Relaxed point defects in CuPSe2 (P21/c)

Each is one defect in a periodic cell, named by the atoms that it adds and removes. Nearby atoms may have rearranged, and its site needn't be the most stable one. Unless it was free, the lattice is the bulk crystal's, which may come from another functional.

One Se vacancy (Cu12P12Se23, charge +2), relaxed in r2SCAN+rVV10:
47
Lattice="1.8084 7.285 -5.9242 8.0477 -7.285 0.0274 -6.2393 -7.285 -5.9515" pbc="T T T"
Cu 2.056 -4.589 -10.729
Cu -3.837 -1.286 -10.498
P 4.187 -4.756 -10.021
Se 0.5 -8.241 -9.118
Se 0.552 -0.944 -9.068
Se 0.503 -4.441 -8.926
Se 4.842 -2.984 -8.889
Se -2.972 -2.801 -8.9
P 1.259 -10.047 -7.844
Cu 1.236 -6.37 -7.75
P 1.262 -2.731 -7.718
Cu 1.147 0.938 -7.634
Cu 3.357 -9.896 -7.257
P -4.759 -6.379 -7.121
P 3.331 -6.338 -7.064
Cu 3.344 -2.714 -7.056
P 3.239 0.88 -6.981
Se -0.324 -9.935 -6.122
Se -0.424 -2.67 -6.12
Se 7.539 -2.694 -6.133
Se -0.573 0.797 -5.966
Se 7.602 0.809 -6.027
Se 4.001 -8.077 -5.907
Se -0.281 -6.436 -5.936
Se -3.804 -7.964 -5.834
Se -4.177 -4.516 -5.844
Se 4.135 -0.813 -5.841
Se 3.945 -4.638 -5.711
Se 4.029 2.666 -5.694
P 8.348 -0.934 -4.855
P 0.417 -8.195 -4.767
P 0.338 -0.88 -4.797
Cu 0.253 -4.509 -4.666
Cu 0.272 2.695 -4.741
Cu 2.426 -0.919 -4.127
P 2.369 2.763 -4.086
Cu 2.502 -8.167 -4.032
P 2.33 -4.467 -3.974
Se -1.335 -1.003 -3.187
Se -1.412 -4.455 -2.974
Se 6.603 -4.452 -3.016
Se 3.148 -2.78 -2.793
Se 3.15 0.997 -2.767
Se 3.105 -6.263 -2.695
Cu 7.459 -6.378 -1.854
P -0.592 -2.744 -1.793
Cu 1.463 -2.613 -1.01

One Se vacancy (Cu12P12Se23, charge -2), loosely relaxed in r2SCAN+rVV10:
47
Lattice="1.8084 7.285 -5.9242 8.0477 -7.285 0.0274 -6.2393 -7.285 -5.9515" pbc="T T T"
Cu 2.147 -4.542 -10.66
P 4.275 -4.557 -10.069
Cu -3.83 -0.785 -10.032
Se 0.343 -8.246 -9.147
Se 4.957 -2.704 -8.985
Se 0.412 -1.057 -8.978
Se -2.938 -2.74 -8.898
Se 5.087 -6.157 -8.818
Se 0.557 -4.574 -8.833
P 1.238 -9.874 -7.747
P 1.302 -2.817 -7.694
Cu 1.187 0.868 -7.697
Cu 1.065 -6.532 -7.493
Cu 3.374 -9.422 -7.212
P -4.758 -6.29 -7.136
Cu 3.425 -2.941 -7.123
P 3.294 0.825 -7.106
P 2.888 -7.298 -6.442
Se -0.409 -9.928 -6.099
Se 7.663 -2.615 -6.076
Se -4.015 -8.04 -5.962
Se -4.047 -4.368 -5.985
Se -0.395 -2.679 -6.043
Se 7.56 0.847 -5.956
Se 3.932 -5.102 -5.88
Se 4.139 -0.883 -5.932
Se -0.487 0.826 -5.926
Se -0.774 -6.458 -5.839
Se 4.045 2.674 -5.766
P 0.387 -0.879 -4.775
P 0.263 -8.099 -4.75
Cu 0.277 -4.603 -4.694
P 8.372 -0.815 -4.706
Cu 0.315 2.777 -4.737
Cu 2.469 -8.081 -4.381
P 2.411 -4.642 -4.192
Cu 2.486 -0.919 -4.188
P 2.404 2.857 -4.107
Se -1.289 -0.961 -3.152
Se -1.419 -4.453 -2.956
Se 3.256 -2.888 -3.026
Se 6.736 -4.381 -2.95
Se 3.157 -6.366 -2.798
Se 3.136 1.015 -2.843
Cu 7.428 -6.339 -1.761
P -0.527 -2.76 -1.825
Cu 1.595 -2.717 -1.288

One Se vacancy (Cu12P12Se23, charge +1, atomic moments summing to 0.7 μB), relaxed in r2SCAN+rVV10:
47
Lattice="1.8084 7.285 -5.9242 8.0477 -7.285 0.0274 -6.2393 -7.285 -5.9515" pbc="T T T"
Cu 2.105 -4.598 -10.699
Cu -3.857 -1.277 -10.511
P 4.215 -4.744 -9.976
Se 0.499 -8.243 -9.106
Se 0.552 -0.947 -9.076
Se 0.447 -4.426 -8.949
Se 4.933 -2.953 -8.857
Se -3.006 -2.789 -8.901
P 1.264 -10.043 -7.813
Cu 1.26 -6.351 -7.779
P 1.264 -2.748 -7.734
Cu 1.155 0.928 -7.652
Cu 3.358 -9.927 -7.204
P -4.769 -6.355 -7.096
P 3.358 -6.324 -7.108
Cu 3.345 -2.717 -7.074
P 3.241 0.876 -6.996
Se -0.334 -9.946 -6.111
Se -0.419 -2.666 -6.114
Se 7.534 -2.696 -6.128
Se -0.315 -6.448 -5.985
Se -0.559 0.805 -5.966
Se 7.529 0.813 -5.999
Se 4.007 -8.062 -5.916
Se -3.812 -7.971 -5.846
Se -4.103 -4.538 -5.808
Se 4.122 -0.814 -5.845
Se 3.984 -4.632 -5.722
Se 4.021 2.664 -5.698
P 8.33 -0.92 -4.857
P 0.414 -8.177 -4.791
P 0.334 -0.879 -4.793
Cu 0.257 -4.535 -4.69
Cu 0.266 2.705 -4.733
Cu 2.42 -0.919 -4.129
P 2.359 2.769 -4.086
Cu 2.486 -8.208 -4.045
P 2.338 -4.482 -4.018
Se -1.329 -0.986 -3.163
Se -1.402 -4.455 -2.982
Se 6.612 -4.45 -2.997
Se 3.138 -2.793 -2.808
Se 3.128 0.999 -2.769
Se 3.094 -6.279 -2.727
Cu 7.43 -6.365 -1.781
P -0.594 -2.748 -1.789
Cu 1.462 -2.621 -1.015

One Se vacancy (Cu12P12Se23, charge -1, atomic moments summing to 0.7 μB), loosely relaxed in r2SCAN+rVV10:
47
Lattice="1.8084 7.285 -5.9242 8.0477 -7.285 0.0274 -6.2393 -7.285 -5.9515" pbc="T T T"
Cu 2.098 -4.56 -10.681
P 4.211 -4.576 -10.052
Cu -3.824 -0.79 -10.083
Se 0.367 -8.269 -9.161
Se 4.922 -2.705 -9.014
Se 0.546 -1.013 -9.015
Se 0.484 -4.512 -8.881
Se -3.025 -2.691 -8.812
Se 4.984 -6.197 -8.746
P 1.215 -9.906 -7.734
P 1.322 -2.82 -7.707
Cu 1.194 0.916 -7.686
Cu 1.077 -6.486 -7.617
P -4.76 -6.329 -7.107
Cu 3.439 -2.925 -7.109
P 3.292 0.827 -7.073
Cu 3.31 -9.467 -7.013
P 2.946 -7.132 -6.602
Se -0.453 -9.935 -6.118
Se -0.376 -2.654 -6.071
Se 7.651 -2.641 -6.093
Se 7.525 0.825 -5.971
Se -3.963 -8.054 -5.934
Se -0.683 -6.447 -5.909
Se -4.063 -4.426 -5.909
Se 4.118 -0.889 -5.905
Se -0.471 0.821 -5.924
Se 3.944 -5.02 -5.808
Se 4.093 2.683 -5.71
P 0.305 -8.123 -4.841
P 0.406 -0.876 -4.76
Cu 0.268 -4.576 -4.702
P 8.376 -0.838 -4.748
Cu 0.327 2.772 -4.738
Cu 2.557 -8.168 -4.597
P 2.386 -4.609 -4.149
Cu 2.498 -0.924 -4.125
P 2.406 2.862 -4.082
Se -1.282 -0.974 -3.154
Se -1.43 -4.449 -2.977
Se 3.262 -2.901 -2.963
Se 6.76 -4.408 -2.94
Se 3.12 -6.397 -2.843
Se 3.136 1.031 -2.806
P -0.529 -2.772 -1.821
Cu 7.428 -6.367 -1.737
Cu 1.582 -2.735 -1.23

One Cu vacancy (Cu11P12Se24, charge -1), loosely relaxed in r2SCAN+rVV10:
47
Lattice="1.8084 7.285 -5.9242 8.0477 -7.285 0.0274 -6.2393 -7.285 -5.9515" pbc="T T T"
Cu 2.101 -4.617 -10.634
Cu -3.805 -0.919 -10.116
P 4.194 -4.532 -9.977
Se 0.506 -8.28 -9.09
Se 0.54 -0.981 -9.081
Se 0.353 -4.438 -8.975
Se -2.996 -2.811 -8.876
Se 4.941 -2.788 -8.915
Se 4.972 -6.354 -8.685
P 1.277 -10.085 -7.771
Cu 1.19 -6.347 -7.803
P 1.232 -2.773 -7.768
Cu 1.141 0.919 -7.682
Cu 3.376 -10.008 -7.156
P -4.77 -6.394 -7.085
P 3.263 -6.433 -7.087
Cu 3.323 -2.758 -7.132
P 3.254 0.912 -7.096
Se -0.311 -9.943 -6.077
Se -0.429 -2.664 -6.114
Se 7.636 -2.682 -6.092
Se 7.545 0.796 -5.961
Se -3.919 -8.094 -5.925
Se -0.376 -6.501 -5.945
Se 4.09 -0.805 -5.927
Se -0.532 0.808 -5.941
Se 3.822 -8.096 -5.789
Se -4.021 -4.621 -5.775
Se 4.017 -4.634 -5.747
Se 4.018 2.668 -5.73
P 0.335 -0.892 -4.792
P 8.396 -0.892 -4.78
P 0.528 -8.171 -4.738
Cu 0.306 -4.548 -4.732
Cu 0.281 2.716 -4.702
Cu 2.432 -0.905 -4.183
P 2.387 -4.511 -4.066
P 2.377 2.784 -4.09
Se -1.324 -0.987 -3.156
Se -1.414 -4.463 -3.023
Se 6.613 -4.472 -2.986
Se 3.234 -2.786 -2.918
Se 3.086 -6.29 -2.758
Se 3.124 0.982 -2.784
Cu 7.434 -6.37 -1.761
P -0.565 -2.779 -1.843
Cu 1.528 -2.714 -1.223

One P vacancy (Cu12P11Se24, charge -3), loosely relaxed in r2SCAN+rVV10:
47
Lattice="1.8084 7.285 -5.9242 8.0477 -7.285 0.0274 -6.2393 -7.285 -5.9515" pbc="T T T"
Cu 2.068 -4.489 -10.726
Cu -3.818 -0.873 -10.157
P 4.164 -4.574 -10.041
Se 0.395 -0.999 -9.115
Se 0.61 -8.251 -9.043
Se -3.032 -2.785 -8.898
Se 5.072 -2.901 -8.818
Se 0.673 -4.64 -8.741
Se 4.34 -6.29 -8.65
P 1.281 -10.156 -7.792
P 1.29 -2.755 -7.764
Cu 1.168 0.872 -7.731
Cu 1.896 -6.686 -7.545
Cu 3.355 -10.097 -7.101
P -4.759 -6.362 -7.081
Cu 3.362 -2.693 -7.119
P 3.272 0.897 -7.091
Se 3.473 -7.97 -6.157
Se -0.365 -9.885 -6.126
Se -0.411 -2.662 -6.125
Se 7.505 -2.695 -6.137
Se -0.212 -6.453 -5.973
Se -0.528 0.802 -5.983
Se -3.912 -8.064 -5.915
Se 4.117 -0.769 -5.874
Se 7.56 0.811 -5.948
Se -3.944 -4.634 -5.81
Se 4.009 -4.522 -5.7
Se 3.96 2.702 -5.742
P 0.351 -0.887 -4.814
P 8.388 -0.94 -4.813
P 0.427 -8.153 -4.702
Cu 0.367 -4.497 -4.704
Cu 0.215 2.729 -4.71
P 2.484 -4.385 -4.153
Cu 2.434 -0.901 -4.154
P 2.316 2.817 -4.081
Cu 2.511 -8.23 -4.028
Se -1.334 -0.987 -3.176
Se -1.387 -4.483 -3.054
Se 6.513 -4.505 -3.008
Se 3.134 -6.266 -2.773
Se 3.181 -2.728 -2.787
Se 3.111 1.019 -2.814
Cu 7.437 -6.363 -1.765
P -0.622 -2.787 -1.825
Cu 1.44 -2.678 -1.159

One P vacancy (Cu12P11Se24, charge -2, atomic moments summing to 0.8 μB), relaxed in r2SCAN+rVV10:
47
Lattice="1.8084 7.285 -5.9242 8.0477 -7.285 0.0274 -6.2393 -7.285 -5.9515" pbc="T T T"
Cu 2.067 -4.505 -10.737
Cu -3.859 -0.915 -10.158
P 4.16 -4.56 -10.047
Se 0.465 -8.354 -9.159
Se 0.415 -1.024 -9.156
Se -3.029 -2.817 -8.917
Se 5.089 -2.923 -8.795
Se 4.457 -6.321 -8.674
Se 0.848 -4.648 -8.648
P 1.212 -10.145 -7.871
P 1.349 -2.672 -7.728
Cu 1.161 0.856 -7.743
Cu 3.286 -10.051 -7.191
Cu 2.368 -6.133 -7.187
P -4.818 -6.364 -7.101
Cu 3.425 -2.601 -7.067
P 3.255 0.898 -7.074
Se 7.503 -2.699 -6.172
Se -0.39 -9.91 -6.139
Se 3.583 -7.996 -6.107
Se 0.032 -6.489 -6.076
Se -0.384 -2.678 -6.136
Se -0.537 0.775 -6.004
Se -3.948 -8.046 -5.927
Se 7.538 0.802 -5.939
Se -4.015 -4.6 -5.823
Se 4.144 -0.713 -5.816
Se 3.841 -4.574 -5.745
Se 3.927 2.712 -5.744
P 8.341 -0.961 -4.799
P 0.335 -0.895 -4.811
P 0.48 -8.227 -4.734
Cu 0.285 -4.561 -4.684
Cu 0.18 2.712 -4.745
P 2.396 -4.4 -4.084
Cu 2.412 -0.921 -4.141
P 2.277 2.802 -4.097
Cu 2.547 -8.258 -4.008
Se -1.368 -1.013 -3.202
Se -1.452 -4.519 -3.055
Se 6.484 -4.545 -3.041
Se 3.119 -6.26 -2.758
Se 3.174 -2.75 -2.782
Se 3.067 1.011 -2.801
P -0.65 -2.806 -1.854
Cu 7.379 -6.391 -1.779
Cu 1.406 -2.673 -1.167

One interstitial Se atom (Cu12P12Se25, charge -2), loosely relaxed in r2SCAN+rVV10:
49
Lattice="1.8084 7.285 -5.9242 8.0477 -7.285 0.0274 -6.2393 -7.285 -5.9515" pbc="T T T"
Cu 2.35 -5.07 -10.315
Cu -3.971 -0.954 -9.915
P 4.477 -4.907 -9.751
Se 0.439 -4.298 -9.107
Se 0.362 -0.785 -9.111
Se 5.016 -2.959 -8.789
Se -3.006 -2.844 -8.735
Se 5.247 -6.589 -8.337
Cu 1.343 -6.284 -7.974
P 1.205 -2.605 -7.891
P 0.86 -9.72 -7.816
Cu 1.09 1.038 -7.713
Cu 3.251 -2.727 -7.195
P 3.342 -6.558 -7.062
P 3.189 0.951 -7.104
P -4.575 -6.382 -6.972
Se -1.105 -9.334 -6.596
Cu -4.031 -2.989 -6.603
Se -0.428 -2.523 -6.167
Se 1.734 -10.91 -6.091
Se -0.261 -6.203 -6.1
Se 7.671 0.861 -6.143
Se 7.715 -2.689 -5.992
Se 4.068 -0.804 -6.037
Se -0.456 0.919 -5.852
Se -4.152 -8.239 -5.796
Se 3.875 -4.61 -5.788
Se 4.013 2.619 -5.668
Se 4.105 -8.051 -5.578
Se -3.48 -5.063 -5.351
P 0.107 -8.143 -5.023
P 0.421 -0.823 -4.783
Cu 0.224 -4.364 -4.717
P 8.241 -0.738 -4.702
Cu 2.08 -8.994 -4.65
Cu 0.314 2.729 -4.471
Cu 2.517 -0.885 -4.187
P 2.294 -4.481 -4.075
P 2.402 2.711 -3.92
Se 6.353 -0.542 -3.524
Se 6.443 -4.247 -3.087
Se -1.122 -0.797 -3.059
Se -1.449 -4.316 -3.02
Se 3.198 -2.792 -2.926
Se 2.978 -6.29 -2.801
Se 3.301 0.907 -2.726
Cu 7.683 -5.945 -1.762
P -0.542 -2.695 -1.769
Cu 1.547 -2.823 -1.18

One interstitial Se atom (Cu12P12Se25, charge -1, atomic moments summing to 0.7 μB), loosely relaxed in r2SCAN+rVV10:
49
Lattice="1.8084 7.285 -5.9242 8.0477 -7.285 0.0274 -6.2393 -7.285 -5.9515" pbc="T T T"
Cu 2.414 -4.954 -10.349
Cu -3.918 -0.927 -9.907
P 4.521 -4.819 -9.738
Se 0.221 -7.91 -9.383
Se 0.513 -4.316 -9.077
Se 0.384 -0.808 -9.103
Se 5.02 -2.862 -8.801
Se -2.983 -2.826 -8.754
Se 5.22 -6.526 -8.368
Cu 1.323 -6.312 -7.899
P 1.248 -2.604 -7.855
P 0.615 -9.905 -7.845
Cu 1.134 1.021 -7.718
Cu 3.293 -2.684 -7.142
P 3.223 0.957 -7.079
P 3.333 -6.512 -7.03
P -4.608 -6.368 -6.98
Se -1.225 -9.39 -6.566
Cu -4.007 -2.914 -6.626
Se 1.755 -10.867 -6.231
Se -0.399 -2.544 -6.158
Se -0.323 -6.238 -6.081
Se 7.662 0.872 -6.053
Se 7.706 -2.658 -6.017
Se 4.113 -0.774 -5.975
Se -0.452 0.896 -5.887
Se -4.136 -8.205 -5.805
Se 3.891 -4.592 -5.775
Se 4.125 -8.009 -5.572
Se 4 2.648 -5.647
Se -3.505 -4.999 -5.375
P 0.077 -8.176 -5.028
P 0.431 -0.824 -4.786
Cu 2.079 -9.002 -4.729
Cu 0.224 -4.401 -4.712
P 8.314 -0.783 -4.713
Cu 0.294 2.749 -4.558
Cu 2.522 -0.87 -4.171
P 2.298 -4.507 -4.067
P 2.375 2.744 -3.935
Se 6.382 -4.404 -3.15
Se -1.158 -0.85 -3.092
Se -1.452 -4.345 -3.007
Se 3.176 -2.792 -2.93
Se 3.031 -6.272 -2.755
Se 3.263 0.943 -2.722
Cu 7.617 -6.09 -1.769
P -0.533 -2.712 -1.789
Cu 1.545 -2.805 -1.173

One interstitial Cu atom (Cu13P12Se24, charge +1), loosely relaxed in r2SCAN+rVV10:
49
Lattice="1.8084 7.285 -5.9242 8.0477 -7.285 0.0274 -6.2393 -7.285 -5.9515" pbc="T T T"
Cu 1.732 -4.414 -10.486
Cu -3.704 -0.838 -10.119
P 3.721 -4.272 -9.326
Se 0.506 -8.274 -9.059
Se 0.448 -1.006 -9.036
Se -2.978 -2.822 -8.921
Se 5.259 -2.769 -8.913
Se 0.156 -4.513 -8.758
Se 4.821 -6.213 -8.615
P 1.272 -10.093 -7.747
P 1.152 -2.805 -7.725
Cu 1.141 0.899 -7.68
Cu 1.168 -6.409 -7.643
Cu 3.369 -2.897 -7.352
Cu 3.37 -10.108 -7.175
P -4.477 -6.442 -7.206
P 3.256 0.829 -7.134
P 3.241 -6.502 -6.96
Se -0.459 -9.9 -6.131
Se 4.089 -0.961 -6.06
Se -0.414 -2.653 -6.044
Se 7.708 -2.659 -6.04
Se -3.844 -8.157 -5.905
Se 4.095 -8.218 -5.859
Se -0.51 -6.474 -5.902
Se -3.934 -4.706 -5.881
Se -0.52 0.813 -5.938
Se 7.799 0.871 -5.921
Se 4.084 2.581 -5.807
Se 4.054 -4.702 -5.708
Cu 1.912 -12.682 -5.463
P 0.399 -0.855 -4.781
P 0.313 -8.181 -4.744
Cu 0.293 -4.563 -4.691
P 8.464 -0.934 -4.677
Cu 0.337 2.693 -4.694
Cu 2.515 -0.92 -4.249
Cu 2.409 -8.215 -4.14
P 2.386 -4.499 -4.094
P 2.457 2.734 -4.131
Se -1.228 -0.987 -3.104
Se 6.673 -4.506 -2.96
Se -1.386 -4.45 -2.978
Se 3.276 -2.806 -2.96
Se 3.36 0.917 -2.964
Se 3.135 -6.307 -2.798
Cu 7.678 -6.392 -1.815
P -0.474 -2.789 -1.801
Cu 1.63 -2.773 -1.213

One interstitial P atom (Cu12P13Se24, charge +3), loosely relaxed in r2SCAN+rVV10:
49
Lattice="1.8084 7.285 -5.9242 8.0477 -7.285 0.0274 -6.2393 -7.285 -5.9515" pbc="T T T"
Cu 2.078 -4.557 -10.71
P 4.152 -4.58 -10.076
Cu -3.747 -0.939 -10.105
Se 0.503 -8.283 -9.088
Se 0.455 -1.012 -9.148
Se 0.361 -4.502 -9.015
Se -2.97 -2.865 -8.878
Se 5.039 -2.775 -8.873
Se 4.953 -6.284 -8.72
P 1.202 -2.813 -7.876
P 1.273 -10.053 -7.773
Cu 1.173 -6.358 -7.728
Cu 1.139 0.759 -7.641
Cu 3.367 -9.966 -7.19
P -4.72 -6.557 -7.149
P 3.264 -6.338 -7.09
P 3.265 0.948 -7.126
Cu 3.188 -2.703 -6.991
Se -0.398 -9.937 -6.148
Se -0.443 -2.685 -6.117
Se -0.513 -6.464 -5.99
Se 7.644 -2.661 -6.036
Se -0.577 0.822 -5.984
Se -3.853 -8.137 -5.902
Se 4.116 -8.054 -5.941
Se 4.072 -0.78 -5.95
Se 7.526 0.787 -5.921
Se -4.015 -4.553 -5.773
Se 4.073 -4.59 -5.757
Se 4.058 2.635 -5.733
P 0.325 -0.862 -4.862
P 0.346 -8.166 -4.831
Cu 0.327 -4.572 -4.801
P 8.429 -0.873 -4.718
Cu 0.28 2.7 -4.728
Cu 2.451 -8.129 -4.209
P -2.746 -2.955 -4.184
Cu 2.412 -0.95 -4.233
P 2.405 -4.498 -4.12
P 2.375 2.751 -4.107
Se -1.313 -0.954 -3.067
Se 6.647 -4.471 -2.981
Se -1.309 -4.407 -2.976
Se 3.222 -2.794 -2.943
Se 3.146 -6.269 -2.789
Se 3.13 0.919 -2.821
P -0.502 -2.669 -1.676
Cu 7.447 -6.266 -1.62
Cu 1.6 -2.764 -1.175

One interstitial P atom (Cu12P13Se24, charge +1), relaxed in r2SCAN+rVV10:
49
Lattice="1.8084 7.285 -5.9242 8.0477 -7.285 0.0274 -6.2393 -7.285 -5.9515" pbc="T T T"
Cu 2.29 -4.744 -10.679
Cu -3.837 -0.533 -10.536
P 4.292 -4.325 -9.736
Se -3.197 -2.412 -9.109
Se 0.45 -8.316 -8.965
Se 0.545 -4.475 -8.954
Se 0.499 -0.995 -9.043
Se 4.996 -6.22 -8.59
Se 5.049 -2.662 -8.538
Se -2.64 -5.587 -8.338
P 1.287 -10.082 -7.692
P 1.232 -2.767 -7.685
Cu 1.147 0.909 -7.657
Cu 1.192 -6.387 -7.646
Cu 3.399 -9.969 -7.106
P 3.28 -6.432 -7
P 3.218 0.902 -6.964
Cu 3.268 -2.68 -6.919
Se -3.752 -8.134 -6.152
Se -0.558 -2.784 -6.187
P 2.034 -13.306 -5.974
Se -0.353 -10.026 -6.045
Se 7.706 -2.756 -5.964
Se -0.457 -6.542 -5.9
Se -0.517 0.767 -5.914
Se 4.149 -8.109 -5.812
Se 7.162 0.786 -5.786
Se 4.055 2.713 -5.759
Se 3.988 -4.66 -5.66
Se 3.982 -0.757 -5.665
Se -4.158 -4.596 -5.639
P 0.201 -1.03 -4.816
P 0.39 -8.236 -4.718
Cu 0.228 -4.584 -4.681
P 8.217 -0.845 -4.735
Cu 0.377 2.551 -4.537
Cu 2.476 -8.206 -4.083
P 2.328 -4.582 -4.047
Cu 2.269 -1.128 -4.049
P 2.501 2.872 -4.025
Se -1.383 -0.983 -3.097
Se -1.474 -4.46 -2.964
Se 6.622 -4.489 -2.921
Se 3.305 -2.934 -2.916
Se 3.077 -6.33 -2.691
P 1.964 0.122 -2.161
Cu -0.107 0.977 -2.214
P -0.571 -2.783 -1.811
Cu 1.533 -2.792 -1.257

One interstitial P atom (Cu12P13Se24, charge +2, atomic moments summing to 0.6 μB), relaxed in r2SCAN+rVV10:
49
Lattice="1.8084 7.285 -5.9242 8.0477 -7.285 0.0274 -6.2393 -7.285 -5.9515" pbc="T T T"
Cu 2.066 -4.58 -10.721
P 4.147 -4.644 -10.127
Cu -3.773 -0.933 -10.137
Se 0.505 -8.271 -9.082
Se 0.471 -1.008 -9.145
Se 0.366 -4.494 -9.004
Se -2.998 -2.844 -8.891
Se 5.004 -2.845 -8.885
Se 4.938 -6.313 -8.726
P 1.278 -10.048 -7.766
P 1.197 -2.807 -7.844
Cu 1.178 -6.356 -7.728
Cu 1.147 0.771 -7.653
Cu 3.37 -10.007 -7.15
P -4.798 -6.506 -7.14
P 3.262 -6.36 -7.086
P 3.271 0.931 -7.124
Cu 3.184 -2.714 -6.974
Se -0.395 -9.936 -6.143
Se -0.445 -2.671 -6.121
Se 7.66 -2.637 -6.076
Se -0.487 -6.465 -5.976
Se 4.097 -0.797 -5.963
Se -0.538 0.82 -5.968
Se -3.88 -8.114 -5.919
Se 4.15 -8.065 -5.942
Se 7.468 0.793 -5.934
Se -3.979 -4.641 -5.778
Se 4.058 -4.602 -5.754
Se 4.053 2.623 -5.734
P 0.366 -8.174 -4.823
Cu 0.309 -4.551 -4.781
P 0.378 -0.865 -4.832
Cu 0.285 2.732 -4.752
P 8.408 -0.852 -4.743
Cu 2.474 -8.171 -4.216
Cu 2.469 -0.932 -4.206
P 2.391 -4.489 -4.109
P -2.823 -2.997 -4.13
P 2.369 2.753 -4.106
Se -1.191 -0.872 -3.051
Se -1.356 -4.377 -2.974
Se 6.653 -4.436 -3.007
Se 3.239 -2.804 -2.931
Se 3.136 -6.282 -2.805
Se 3.109 0.949 -2.796
Cu 7.386 -6.253 -1.651
P -0.464 -2.631 -1.705
Cu 1.619 -2.757 -1.159

Se in place of one Cu atom (Cu11P12Se25, charge +1), loosely relaxed in r2SCAN+rVV10:
48
Lattice="1.8084 7.285 -5.9242 8.0477 -7.285 0.0274 -6.2393 -7.285 -5.9515" pbc="T T T"
Cu 1.972 -4.575 -10.691
P 4.09 -4.536 -10.186
Cu -3.787 -0.873 -10.129
Se 0.496 -8.264 -9.046
Se 4.792 -2.681 -9.011
Se -3.023 -2.797 -8.891
Se 0.306 -0.978 -8.881
Se 4.927 -6.172 -8.765
Se 0.454 -4.542 -8.819
P 1.236 -10.065 -7.755
Cu 1.314 0.954 -7.768
Cu 1.275 -6.467 -7.564
P 1.214 -2.808 -7.639
Cu 3.348 -9.981 -7.152
P -4.777 -6.402 -7.121
Cu 3.339 -2.729 -7.08
P 3.421 0.907 -7.128
P 3.407 -6.429 -7.031
Se -0.634 -10.078 -6.244
Se 4.565 -8.096 -6.124
Se 7.64 -2.656 -6.086
Se -0.381 0.814 -6.006
Se -3.924 -8.081 -5.926
Se -0.505 -6.52 -5.912
Se -0.352 -2.784 -5.949
Se 4.132 -0.807 -5.885
Se 7.495 0.766 -5.93
Se -4.016 -4.611 -5.797
Se 4.087 -4.602 -5.734
Se 4.019 2.671 -5.728
P -0.152 -8.378 -4.798
Cu 0.292 2.742 -4.758
P 0.377 -0.869 -4.747
P 8.397 -0.889 -4.743
Se 2.104 -8.339 -4.642
Cu 0.356 -4.712 -4.531
Cu 2.464 -0.835 -4.168
P 2.368 2.792 -4.107
P 2.477 -4.543 -3.978
Se -1.315 -0.965 -3.132
Se 6.677 -4.477 -2.996
Se -1.479 -4.431 -2.975
Se 3.217 -2.716 -2.951
Se 3.146 1.028 -2.774
Se 3.469 -6.033 -2.515
P -0.552 -2.759 -1.817
Cu 7.404 -6.375 -1.708
Cu 1.547 -2.721 -1.209

Se in place of one P atom (Cu12P11Se25, charge +1), relaxed in r2SCAN+rVV10:
48
Lattice="1.8084 7.285 -5.9242 8.0477 -7.285 0.0274 -6.2393 -7.285 -5.9515" pbc="T T T"
Cu 2.149 -4.551 -10.707
Cu -3.766 -0.956 -10.241
P 4.242 -4.522 -10.101
Se 0.529 -8.306 -9.099
Se 0.469 -0.986 -9.062
Se 5.071 -6.366 -8.976
Se 0.483 -4.456 -8.963
Se -3.006 -2.807 -8.909
Se 5.062 -2.88 -8.808
P 1.274 -10.081 -7.761
Cu 1.047 -6.411 -7.75
P 1.256 -2.756 -7.735
Cu 1.141 0.911 -7.666
Cu 3.38 -10.021 -7.159
P -4.752 -6.403 -7.114
Se 3.322 -6.379 -7.074
Cu 3.351 -2.698 -7.096
P 3.231 0.887 -7.027
Se -0.402 -9.941 -6.13
Se -0.435 -2.667 -6.119
Se 7.603 -2.665 -6.102
Se -3.83 -8.096 -5.973
Se -0.572 0.801 -5.963
Se -0.434 -6.455 -5.92
Se 4.112 -0.789 -5.854
Se 7.537 0.817 -5.943
Se 4.032 -8.189 -5.772
Se -3.939 -4.613 -5.822
Se 4.022 2.667 -5.733
Se 4.007 -4.488 -5.584
P 0.337 -8.195 -4.751
P 0.315 -0.882 -4.792
P 8.405 -0.895 -4.817
Cu 0.268 2.717 -4.755
Cu 0.241 -4.525 -4.683
Cu 2.406 -0.922 -4.152
P 2.355 2.779 -4.114
Cu 2.403 -8.225 -4.012
P 2.304 -4.471 -4.01
Se -1.33 -0.976 -3.144
Se -1.448 -4.468 -2.99
Se 6.649 -4.478 -2.98
Se 3.208 -2.794 -2.87
Se 3.125 0.989 -2.806
Se 3.087 -6.275 -2.729
P -0.595 -2.772 -1.829
Cu 7.432 -6.375 -1.726
Cu 1.484 -2.711 -1.151

Cu in place of one Se atom (Cu13P12Se23, charge +1), relaxed in r2SCAN+rVV10:
48
Lattice="1.8084 7.285 -5.9242 8.0477 -7.285 0.0274 -6.2393 -7.285 -5.9515" pbc="T T T"
Cu 2.158 -4.552 -10.683
Cu -3.838 -1.234 -10.495
P 4.273 -4.635 -10.075
Se 0.508 -8.242 -9.087
Se 0.536 -0.952 -9.06
Cu 4.471 -6.515 -8.923
Se 0.448 -4.439 -8.945
Se -3.015 -2.75 -8.872
Se 5.135 -2.972 -8.816
P 1.265 -10.034 -7.769
P 1.304 -2.762 -7.755
Cu 1.272 -6.353 -7.741
Cu 1.161 0.923 -7.645
Cu 3.41 -2.736 -7.155
Cu 3.359 -9.953 -7.134
P -4.725 -6.331 -7.084
P 3.334 -6.466 -6.995
P 3.248 0.87 -6.984
Se -0.38 -9.924 -6.114
Se -0.388 -2.655 -6.122
Se 7.565 -2.685 -6.111
Se -0.356 -6.463 -5.98
Se -0.552 0.817 -5.954
Se 7.531 0.843 -5.977
Se 4.127 -0.837 -5.856
Se 4.081 -8.15 -5.771
Se -3.784 -7.973 -5.824
Se -3.953 -4.552 -5.824
Se 4.032 -4.662 -5.727
Se 4.034 2.665 -5.676
P 0.399 -8.177 -4.774
P 0.355 -0.871 -4.794
P 8.326 -0.886 -4.843
Cu 0.294 -4.537 -4.741
Cu 0.271 2.721 -4.723
Cu 2.443 -0.907 -4.129
P 2.363 2.79 -4.08
P 2.366 -4.501 -4.048
Cu 2.441 -8.31 -3.947
Se -1.28 -0.969 -3.13
Se -1.318 -4.447 -2.983
Se 6.637 -4.443 -2.973
Se 3.161 -2.797 -2.828
Se 3.151 1.013 -2.776
Se 3.087 -6.296 -2.721
P -0.555 -2.736 -1.767
Cu 7.465 -6.338 -1.729
Cu 1.51 -2.618 -1.011
